Relaxed structures from a DFT study of AlH(N(CH3)3) adsorbed on Ir(111)

They can include metastable forms and reference structures, such as a clean host or a free molecule. Learned potentials proposed many of the starting structures, and made any amorphous part.

A slab (AlC3H10Ir96N), relaxed in rev-vdW-DF2 with the first 64 atoms held:
111
Lattice="10.9144 0 0 -5.4572 9.4522 0 0 0 30" pbc="T T F"
Ir 1.364 0.788 6
Ir 4.093 0.788 6
Ir 6.822 0.788 6
Ir 9.55 0.788 6
Ir 0 3.151 6
Ir 2.729 3.151 6
Ir 5.457 3.151 6
Ir 8.186 3.151 6
Ir -1.364 5.514 6
Ir 1.364 5.514 6
Ir 4.093 5.514 6
Ir 6.822 5.514 6
Ir -2.729 7.877 6
Ir 0 7.877 6
Ir 2.729 7.877 6
Ir 5.457 7.877 6
Ir 0 0 8.228
Ir 2.729 0 8.228
Ir 5.457 0 8.228
Ir 8.186 0 8.228
Ir -1.364 2.363 8.228
Ir 1.364 2.363 8.228
Ir 4.093 2.363 8.228
Ir 6.822 2.363 8.228
Ir -2.729 4.726 8.228
Ir 0 4.726 8.228
Ir 2.729 4.726 8.228
Ir 5.457 4.726 8.228
Ir -4.093 7.089 8.228
Ir -1.364 7.089 8.228
Ir 1.364 7.089 8.228
Ir 4.093 7.089 8.228
Ir 0 1.575 10.456
Ir 2.729 1.575 10.456
Ir 5.457 1.575 10.456
Ir 8.186 1.575 10.456
Ir -1.364 3.938 10.456
Ir 1.364 3.938 10.456
Ir 4.093 3.938 10.456
Ir 6.822 3.938 10.456
Ir -2.729 6.301 10.456
Ir 0 6.301 10.456
Ir 2.729 6.301 10.456
Ir 5.457 6.301 10.456
Ir -4.093 8.665 10.456
Ir -1.364 8.665 10.456
Ir 1.364 8.665 10.456
Ir 4.093 8.665 10.456
Ir 1.364 0.788 12.684
Ir 4.093 0.788 12.684
Ir 6.822 0.788 12.684
Ir 9.55 0.788 12.684
Ir 0 3.151 12.684
Ir 2.729 3.151 12.684
Ir 5.457 3.151 12.684
Ir 8.186 3.151 12.684
Ir -1.364 5.514 12.684
Ir 1.364 5.514 12.684
Ir 4.093 5.514 12.684
Ir 6.822 5.514 12.684
Ir -2.729 7.877 12.684
Ir 0 7.877 12.684
Ir 2.729 7.877 12.684
Ir 5.457 7.877 12.684
Ir -1.359 2.36 14.899
Ir 1.371 2.366 14.904
Ir 4.098 2.369 14.904
Ir 6.825 2.365 14.905
Ir -2.725 4.727 14.899
Ir 0.007 4.727 14.899
Ir 2.741 4.73 14.9
Ir 5.459 4.731 14.898
Ir -4.093 7.088 14.898
Ir -1.36 7.084 14.912
Ir 1.372 7.091 14.9
Ir 4.098 7.079 14.931
Ir -2.726 9.446 14.904
Ir 0.003 9.448 14.905
Ir 2.733 9.443 14.902
Ir 5.461 9.44 14.904
Ir 0.014 1.574 17.085
Ir 2.74 1.568 17.084
Ir 5.471 1.569 17.084
Ir 8.199 1.574 17.082
Ir -1.351 3.931 17.082
Ir 1.371 3.931 17.087
Ir 4.104 3.919 17.073
Ir 6.839 3.93 17.085
Ir -2.713 6.294 17.089
Ir 0.011 6.292 17.087
Ir 2.696 6.282 17.145
Ir -4.069 8.664 17.083
Ir -1.354 8.66 17.087
Ir 1.362 8.666 17.084
Ir 4.102 8.704 17.102
Ir 5.518 6.277 17.154
Al 4.115 6.872 19.125
H 3.712 3.738 19.643
H 5.415 4.077 20.06
H 4.049 8.172 20.076
C 4.382 4.131 20.425
H 1.959 5.207 20.403
N 4.027 5.54 20.72
C 2.617 5.604 21.189
H 4.271 3.518 21.336
H 5.971 6.02 21.409
H 2.348 6.649 21.392
C 4.936 6.051 21.777
H 4.672 7.088 22.018
H 2.5 5.007 22.109
H 4.851 5.421 22.678

A slab (AlC3H10Ir96N), relaxed in rev-vdW-DF2 with the first 64 atoms held:
111
Lattice="10.9144 0 0 -5.4572 9.4522 0 0 0 30" pbc="T T F"
Ir 1.364 0.788 6
Ir 4.093 0.788 6
Ir 6.822 0.788 6
Ir 9.55 0.788 6
Ir 0 3.151 6
Ir 2.729 3.151 6
Ir 5.457 3.151 6
Ir 8.186 3.151 6
Ir -1.364 5.514 6
Ir 1.364 5.514 6
Ir 4.093 5.514 6
Ir 6.822 5.514 6
Ir -2.729 7.877 6
Ir 0 7.877 6
Ir 2.729 7.877 6
Ir 5.457 7.877 6
Ir 0 0 8.228
Ir 2.729 0 8.228
Ir 5.457 0 8.228
Ir 8.186 0 8.228
Ir -1.364 2.363 8.228
Ir 1.364 2.363 8.228
Ir 4.093 2.363 8.228
Ir 6.822 2.363 8.228
Ir -2.729 4.726 8.228
Ir 0 4.726 8.228
Ir 2.729 4.726 8.228
Ir 5.457 4.726 8.228
Ir -4.093 7.089 8.228
Ir -1.364 7.089 8.228
Ir 1.364 7.089 8.228
Ir 4.093 7.089 8.228
Ir 0 1.575 10.456
Ir 2.729 1.575 10.456
Ir 5.457 1.575 10.456
Ir 8.186 1.575 10.456
Ir -1.364 3.938 10.456
Ir 1.364 3.938 10.456
Ir 4.093 3.938 10.456
Ir 6.822 3.938 10.456
Ir -2.729 6.301 10.456
Ir 0 6.301 10.456
Ir 2.729 6.301 10.456
Ir 5.457 6.301 10.456
Ir -4.093 8.665 10.456
Ir -1.364 8.665 10.456
Ir 1.364 8.665 10.456
Ir 4.093 8.665 10.456
Ir 1.364 0.788 12.684
Ir 4.093 0.788 12.684
Ir 6.822 0.788 12.684
Ir 9.55 0.788 12.684
Ir 0 3.151 12.684
Ir 2.729 3.151 12.684
Ir 5.457 3.151 12.684
Ir 8.186 3.151 12.684
Ir -1.364 5.514 12.684
Ir 1.364 5.514 12.684
Ir 4.093 5.514 12.684
Ir 6.822 5.514 12.684
Ir -2.729 7.877 12.684
Ir 0 7.877 12.684
Ir 2.729 7.877 12.684
Ir 5.457 7.877 12.684
Ir -1.356 2.368 14.903
Ir 1.37 2.363 14.907
Ir 4.1 2.357 14.895
Ir 6.826 2.36 14.905
Ir -2.707 4.727 14.899
Ir 0.002 4.741 14.921
Ir 2.731 4.725 14.898
Ir 5.465 4.723 14.894
Ir -4.081 7.092 14.896
Ir -1.361 7.087 14.932
Ir 1.352 7.08 14.921
Ir 4.096 7.084 14.906
Ir -5.446 9.446 14.909
Ir -2.725 9.44 14.898
Ir 0.009 9.433 14.9
Ir 2.727 9.442 14.904
Ir 0.011 1.567 17.087
Ir 2.742 1.579 17.081
Ir 5.478 1.579 17.084
Ir 8.202 1.566 17.086
Ir -1.359 3.903 17.083
Ir 1.394 3.899 17.083
Ir 4.111 3.928 17.081
Ir 6.829 3.919 17.084
Ir -2.81 6.241 17.121
Ir 2.778 6.295 17.083
Ir 5.462 6.288 17.081
Ir -4.095 8.665 17.088
Ir 1.398 8.677 17.084
Ir 4.106 8.659 17.087
Ir -1.352 8.764 17.128
Ir 0.097 6.245 17.227
H 0.338 6.111 18.841
Al -1.461 7.141 18.877
H -3.741 7.286 20.699
H -2.528 5.175 20.785
H -2.858 8.831 20.83
N -1.631 7.096 20.854
H -0.758 5.167 21.017
H -0.429 8.826 21.093
H 0.456 7.277 21.192
C -2.904 7.796 21.195
C -1.691 5.674 21.294
C -0.471 7.795 21.471
H -3.047 7.786 22.288
H -1.832 5.63 22.386
H -0.58 7.802 22.567

A slab (AlC3H10Ir96N), relaxed in rev-vdW-DF2 with the first 64 atoms held:
111
Lattice="10.9144 0 0 -5.4572 9.4522 0 0 0 30" pbc="T T F"
Ir 1.364 0.788 6
Ir 4.093 0.788 6
Ir 6.822 0.788 6
Ir 9.55 0.788 6
Ir 0 3.151 6
Ir 2.729 3.151 6
Ir 5.457 3.151 6
Ir 8.186 3.151 6
Ir -1.364 5.514 6
Ir 1.364 5.514 6
Ir 4.093 5.514 6
Ir 6.822 5.514 6
Ir -2.729 7.877 6
Ir 0 7.877 6
Ir 2.729 7.877 6
Ir 5.457 7.877 6
Ir 0 0 8.228
Ir 2.729 0 8.228
Ir 5.457 0 8.228
Ir 8.186 0 8.228
Ir -1.364 2.363 8.228
Ir 1.364 2.363 8.228
Ir 4.093 2.363 8.228
Ir 6.822 2.363 8.228
Ir -2.729 4.726 8.228
Ir 0 4.726 8.228
Ir 2.729 4.726 8.228
Ir 5.457 4.726 8.228
Ir -4.093 7.089 8.228
Ir -1.364 7.089 8.228
Ir 1.364 7.089 8.228
Ir 4.093 7.089 8.228
Ir 0 1.575 10.456
Ir 2.729 1.575 10.456
Ir 5.457 1.575 10.456
Ir 8.186 1.575 10.456
Ir -1.364 3.938 10.456
Ir 1.364 3.938 10.456
Ir 4.093 3.938 10.456
Ir 6.822 3.938 10.456
Ir -2.729 6.301 10.456
Ir 0 6.301 10.456
Ir 2.729 6.301 10.456
Ir 5.457 6.301 10.456
Ir -4.093 8.665 10.456
Ir -1.364 8.665 10.456
Ir 1.364 8.665 10.456
Ir 4.093 8.665 10.456
Ir 1.364 0.788 12.684
Ir 4.093 0.788 12.684
Ir 6.822 0.788 12.684
Ir 9.55 0.788 12.684
Ir 0 3.151 12.684
Ir 2.729 3.151 12.684
Ir 5.457 3.151 12.684
Ir 8.186 3.151 12.684
Ir -1.364 5.514 12.684
Ir 1.364 5.514 12.684
Ir 4.093 5.514 12.684
Ir 6.822 5.514 12.684
Ir -2.729 7.877 12.684
Ir 0 7.877 12.684
Ir 2.729 7.877 12.684
Ir 5.457 7.877 12.684
Ir 8.191 -0.001 14.905
Ir -1.358 2.362 14.912
Ir 1.367 2.356 14.899
Ir 4.094 2.356 14.904
Ir 6.828 2.364 14.904
Ir -2.728 4.726 14.898
Ir 0.001 4.723 14.899
Ir 2.734 4.723 14.899
Ir 5.47 4.729 14.903
Ir -4.082 7.09 14.931
Ir -1.368 7.085 14.898
Ir 1.364 7.084 14.905
Ir 4.103 7.09 14.902
Ir -2.726 9.439 14.9
Ir -0.002 9.445 14.904
Ir 5.459 9.444 14.9
Ir 0.014 1.571 17.087
Ir 2.739 1.573 17.087
Ir 5.47 1.569 17.084
Ir 8.195 1.569 17.087
Ir -1.35 3.928 17.089
Ir 1.378 3.93 17.081
Ir 4.101 3.926 17.085
Ir 6.834 3.917 17.083
Ir 0.016 6.29 17.086
Ir 2.736 6.29 17.082
Ir 5.426 6.273 17.102
Ir -4.092 8.702 17.147
Ir -1.341 8.664 17.072
Ir 1.376 8.655 17.084
Ir 4.091 8.665 17.084
Ir -2.677 6.26 17.152
Al -3.898 7.173 19.123
H -1.424 9.129 19.676
H -0.816 7.484 20.017
H 5.854 6.579 20.071
C -1.396 8.321 20.425
H 1.877 0.37 20.509
N -2.777 7.875 20.725
H -2.158 5.937 21.311
H -0.916 8.698 21.345
C -3.559 9.021 21.26
H -4.586 8.694 21.472
C -2.72 6.783 21.731
H 7.176 6.455 21.973
H -3.092 9.394 22.187
H -2.213 7.142 22.642

A slab (AlC3H10Ir96N), relaxed in rev-vdW-DF2 with the first 64 atoms held:
111
Lattice="10.9144 0 0 -5.4572 9.4522 0 0 0 30" pbc="T T F"
Ir 1.364 0.788 6
Ir 4.093 0.788 6
Ir 6.822 0.788 6
Ir 9.55 0.788 6
Ir 0 3.151 6
Ir 2.729 3.151 6
Ir 5.457 3.151 6
Ir 8.186 3.151 6
Ir -1.364 5.514 6
Ir 1.364 5.514 6
Ir 4.093 5.514 6
Ir 6.822 5.514 6
Ir -2.729 7.877 6
Ir 0 7.877 6
Ir 2.729 7.877 6
Ir 5.457 7.877 6
Ir 0 0 8.228
Ir 2.729 0 8.228
Ir 5.457 0 8.228
Ir 8.186 0 8.228
Ir -1.364 2.363 8.228
Ir 1.364 2.363 8.228
Ir 4.093 2.363 8.228
Ir 6.822 2.363 8.228
Ir -2.729 4.726 8.228
Ir 0 4.726 8.228
Ir 2.729 4.726 8.228
Ir 5.457 4.726 8.228
Ir -4.093 7.089 8.228
Ir -1.364 7.089 8.228
Ir 1.364 7.089 8.228
Ir 4.093 7.089 8.228
Ir 0 1.575 10.456
Ir 2.729 1.575 10.456
Ir 5.457 1.575 10.456
Ir 8.186 1.575 10.456
Ir -1.364 3.938 10.456
Ir 1.364 3.938 10.456
Ir 4.093 3.938 10.456
Ir 6.822 3.938 10.456
Ir -2.729 6.301 10.456
Ir 0 6.301 10.456
Ir 2.729 6.301 10.456
Ir 5.457 6.301 10.456
Ir -4.093 8.665 10.456
Ir -1.364 8.665 10.456
Ir 1.364 8.665 10.456
Ir 4.093 8.665 10.456
Ir 1.364 0.788 12.684
Ir 4.093 0.788 12.684
Ir 6.822 0.788 12.684
Ir 9.55 0.788 12.684
Ir 0 3.151 12.684
Ir 2.729 3.151 12.684
Ir 5.457 3.151 12.684
Ir 8.186 3.151 12.684
Ir -1.364 5.514 12.684
Ir 1.364 5.514 12.684
Ir 4.093 5.514 12.684
Ir 6.822 5.514 12.684
Ir -2.729 7.877 12.684
Ir 0 7.877 12.684
Ir 2.729 7.877 12.684
Ir 5.457 7.877 12.684
Ir 1.363 2.349 14.895
Ir 4.097 2.345 14.9
Ir -1.357 2.356 14.907
Ir 6.817 2.355 14.905
Ir -2.727 4.733 14.904
Ir 0.004 4.725 14.906
Ir 2.732 4.72 14.896
Ir 5.46 4.725 14.905
Ir -4.079 7.105 14.925
Ir -1.371 7.091 14.893
Ir 1.367 7.085 14.896
Ir 4.103 7.088 14.895
Ir -5.437 9.447 14.923
Ir -2.723 9.449 14.935
Ir 2.734 9.448 14.908
Ir -0.004 9.451 14.895
Ir -0.014 1.594 17.085
Ir 5.479 1.573 17.088
Ir 8.191 1.57 17.087
Ir 2.728 1.676 17.121
Ir -1.358 3.932 17.086
Ir 1.37 3.945 17.083
Ir 4.108 3.939 17.085
Ir 6.833 3.927 17.085
Ir -2.707 6.264 17.085
Ir 0.018 6.279 17.087
Ir 2.741 6.29 17.078
Ir 5.452 6.268 17.08
Ir -1.252 8.593 17.127
Ir 1.388 8.654 17.085
Ir 4.071 8.653 17.081
Ir -4.16 8.618 17.224
H -4.383 8.484 18.842
Al 2.868 0.059 18.874
H 5.082 0.315 20.772
H 4.198 1.864 20.753
N 2.967 0.136 20.854
H 1.764 1.881 20.919
H -1.603 7.665 20.958
H 0.868 0.346 21.094
H -3.381 7.68 21.119
C 4.227 0.859 21.195
C 1.786 0.88 21.372
C -2.456 8.202 21.396
H 4.325 0.928 22.291
H 1.853 0.965 22.469
H -2.359 8.233 22.493

A slab (AlC3H10Ir96N), relaxed in rev-vdW-DF2 with the first 64 atoms held:
111
Lattice="10.9144 0 0 -5.4572 9.4522 0 0 0 30" pbc="T T F"
Ir 1.364 0.788 6
Ir 4.093 0.788 6
Ir 6.822 0.788 6
Ir 9.55 0.788 6
Ir 0 3.151 6
Ir 2.729 3.151 6
Ir 5.457 3.151 6
Ir 8.186 3.151 6
Ir -1.364 5.514 6
Ir 1.364 5.514 6
Ir 4.093 5.514 6
Ir 6.822 5.514 6
Ir -2.729 7.877 6
Ir 0 7.877 6
Ir 2.729 7.877 6
Ir 5.457 7.877 6
Ir 0 0 8.228
Ir 2.729 0 8.228
Ir 5.457 0 8.228
Ir 8.186 0 8.228
Ir -1.364 2.363 8.228
Ir 1.364 2.363 8.228
Ir 4.093 2.363 8.228
Ir 6.822 2.363 8.228
Ir -2.729 4.726 8.228
Ir 0 4.726 8.228
Ir 2.729 4.726 8.228
Ir 5.457 4.726 8.228
Ir -4.093 7.089 8.228
Ir -1.364 7.089 8.228
Ir 1.364 7.089 8.228
Ir 4.093 7.089 8.228
Ir 0 1.575 10.456
Ir 2.729 1.575 10.456
Ir 5.457 1.575 10.456
Ir 8.186 1.575 10.456
Ir -1.364 3.938 10.456
Ir 1.364 3.938 10.456
Ir 4.093 3.938 10.456
Ir 6.822 3.938 10.456
Ir -2.729 6.301 10.456
Ir 0 6.301 10.456
Ir 2.729 6.301 10.456
Ir 5.457 6.301 10.456
Ir -4.093 8.665 10.456
Ir -1.364 8.665 10.456
Ir 1.364 8.665 10.456
Ir 4.093 8.665 10.456
Ir 1.364 0.788 12.684
Ir 4.093 0.788 12.684
Ir 6.822 0.788 12.684
Ir 9.55 0.788 12.684
Ir 0 3.151 12.684
Ir 2.729 3.151 12.684
Ir 5.457 3.151 12.684
Ir 8.186 3.151 12.684
Ir -1.364 5.514 12.684
Ir 1.364 5.514 12.684
Ir 4.093 5.514 12.684
Ir 6.822 5.514 12.684
Ir -2.729 7.877 12.684
Ir 0 7.877 12.684
Ir 2.729 7.877 12.684
Ir 5.457 7.877 12.684
Ir 5.47 0.003 14.904
Ir 8.186 0.001 14.898
Ir 1.364 2.358 14.905
Ir 4.104 2.364 14.903
Ir 6.833 2.364 14.931
Ir 9.546 2.359 14.898
Ir -0.002 4.719 14.904
Ir 2.734 4.725 14.905
Ir 5.459 4.718 14.9
Ir 8.188 4.713 14.9
Ir -1.363 7.082 14.904
Ir 1.371 7.09 14.904
Ir 4.099 7.088 14.912
Ir 6.824 7.082 14.899
Ir -5.456 9.449 14.899
Ir -2.724 9.449 14.899
Ir 5.428 1.548 17.102
Ir 0.016 1.564 17.086
Ir 2.737 1.564 17.082
Ir -1.341 3.938 17.072
Ir 1.377 3.929 17.084
Ir 4.091 3.939 17.084
Ir 6.822 3.976 17.147
Ir -2.719 6.299 17.087
Ir 0.012 6.295 17.084
Ir 2.738 6.295 17.087
Ir 5.471 6.297 17.087
Ir 1.377 8.644 17.083
Ir -4.08 8.656 17.081
Ir -1.356 8.652 17.085
Ir 4.108 8.655 17.089
Ir 8.238 1.534 17.152
Al 7.023 2.452 19.125
H -1.436 4.437 19.676
H -0.802 2.798 19.997
H 5.867 1.857 20.079
C -1.391 3.624 20.417
H 7.32 5.094 20.534
N 8.151 3.155 20.723
H 8.802 1.22 21.284
H -0.909 3.998 21.337
C 7.359 4.285 21.277
H 6.338 3.942 21.494
C 8.231 2.054 21.717
H 7.22 1.709 21.963
H 7.829 4.654 22.204
H 8.74 2.409 22.628

A slab (AlC3H10Ir96N), relaxed in rev-vdW-DF2 with the first 64 atoms held:
111
Lattice="10.9144 0 0 -5.4572 9.4522 0 0 0 30" pbc="T T F"
Ir 1.364 0.788 6
Ir 4.093 0.788 6
Ir 6.822 0.788 6
Ir 9.55 0.788 6
Ir 0 3.151 6
Ir 2.729 3.151 6
Ir 5.457 3.151 6
Ir 8.186 3.151 6
Ir -1.364 5.514 6
Ir 1.364 5.514 6
Ir 4.093 5.514 6
Ir 6.822 5.514 6
Ir -2.729 7.877 6
Ir 0 7.877 6
Ir 2.729 7.877 6
Ir 5.457 7.877 6
Ir 0 0 8.228
Ir 2.729 0 8.228
Ir 5.457 0 8.228
Ir 8.186 0 8.228
Ir -1.364 2.363 8.228
Ir 1.364 2.363 8.228
Ir 4.093 2.363 8.228
Ir 6.822 2.363 8.228
Ir -2.729 4.726 8.228
Ir 0 4.726 8.228
Ir 2.729 4.726 8.228
Ir 5.457 4.726 8.228
Ir -4.093 7.089 8.228
Ir -1.364 7.089 8.228
Ir 1.364 7.089 8.228
Ir 4.093 7.089 8.228
Ir 0 1.575 10.456
Ir 2.729 1.575 10.456
Ir 5.457 1.575 10.456
Ir 8.186 1.575 10.456
Ir -1.364 3.938 10.456
Ir 1.364 3.938 10.456
Ir 4.093 3.938 10.456
Ir 6.822 3.938 10.456
Ir -2.729 6.301 10.456
Ir 0 6.301 10.456
Ir 2.729 6.301 10.456
Ir 5.457 6.301 10.456
Ir -4.093 8.665 10.456
Ir -1.364 8.665 10.456
Ir 1.364 8.665 10.456
Ir 4.093 8.665 10.456
Ir 1.364 0.788 12.684
Ir 4.093 0.788 12.684
Ir 6.822 0.788 12.684
Ir 9.55 0.788 12.684
Ir 0 3.151 12.684
Ir 2.729 3.151 12.684
Ir 5.457 3.151 12.684
Ir 8.186 3.151 12.684
Ir -1.364 5.514 12.684
Ir 1.364 5.514 12.684
Ir 4.093 5.514 12.684
Ir 6.822 5.514 12.684
Ir -2.729 7.877 12.684
Ir 0 7.877 12.684
Ir 2.729 7.877 12.684
Ir 5.457 7.877 12.684
Ir -1.358 2.356 14.895
Ir 1.367 2.361 14.905
Ir 4.098 2.372 14.905
Ir 6.828 2.361 14.908
Ir -2.724 4.725 14.896
Ir 0.007 4.726 14.896
Ir 2.746 4.731 14.9
Ir 5.456 4.731 14.896
Ir -1.361 7.086 14.906
Ir 1.376 7.097 14.894
Ir 4.098 7.086 14.935
Ir 6.816 7.093 14.894
Ir -2.733 9.447 14.904
Ir 0.009 9.449 14.907
Ir 2.744 9.437 14.923
Ir 5.451 9.433 14.924
Ir 0.027 1.596 17.079
Ir 2.744 1.571 17.085
Ir 5.464 1.574 17.087
Ir 8.185 1.6 17.081
Ir -1.348 3.933 17.078
Ir 1.372 3.926 17.085
Ir 4.106 3.92 17.088
Ir 6.842 3.923 17.085
Ir 5.574 6.24 17.13
Ir -2.7 6.297 17.087
Ir -0.003 6.293 17.083
Ir 2.642 6.253 17.119
Ir -4.05 8.665 17.085
Ir -1.355 8.662 17.086
Ir 1.342 8.667 17.085
Ir 4.1 8.746 17.222
H 4.116 9.012 18.838
Al 4.109 6.943 18.876
H 2.997 4.987 20.744
H 1.902 7.166 20.811
H 4.775 4.877 20.85
N 4 6.856 20.856
H 2.874 8.649 21.014
H 6.109 6.91 21.07
H 5.305 8.504 21.146
C 3.891 5.414 21.221
C 2.786 7.594 21.304
C 5.229 7.45 21.447
H 3.82 5.316 22.316
H 2.685 7.512 22.398
H 5.186 7.378 22.546
